Relaxed structures: Ag9In4 with Sn on 6 of 16 In sites

The cell and atoms relaxed within their starting symmetry. The learned potential PET-MAD chose the sites of any additives.

The crystal (Ag36In10Sn6), relaxed in r2SCAN:
{"group": "R3m", "cell": {"a": 14.126, "c": 17.289}, "sites": [["Ag", "3a", 0, 0, 0.1731], ["Ag", "3a", 0, 0, 0.6683], ["Ag", "3a", 0, 0, 0.8964], ["Ag", "9b", 0.0692, 0.1383, 0.0344], ["Ag", "9b", 0.094, 0.547, 0.5494], ["Ag", "9b", 0.0949, 0.5474, 0.0477], ["Ag", "9b", 0.1011, 0.5505, 0.367], ["Ag", "9b", 0.1928, 0.0964, 0.2788], ["Ag", "9b", 0.2141, 0.4283, 0.7852], ["Ag", "9b", 0.2152, 0.4304, 0.2852], ["Ag", "9b", 0.2173, 0.4346, 0.6099], ["Ag", "9b", 0.2209, 0.4418, 0.1095], ["Ag", "18c", 0.0065, 0.3593, 0.1765], ["In", "3a", 0, 0, 0.3784], ["In", "9b", 0.081, 0.162, 0.5398], ["In", "18c", 0.012, 0.3687, 0.6781], ["Sn", "9b", 0.1037, 0.5518, 0.8631], ["Sn", "9b", 0.1858, 0.0929, 0.7821]]}
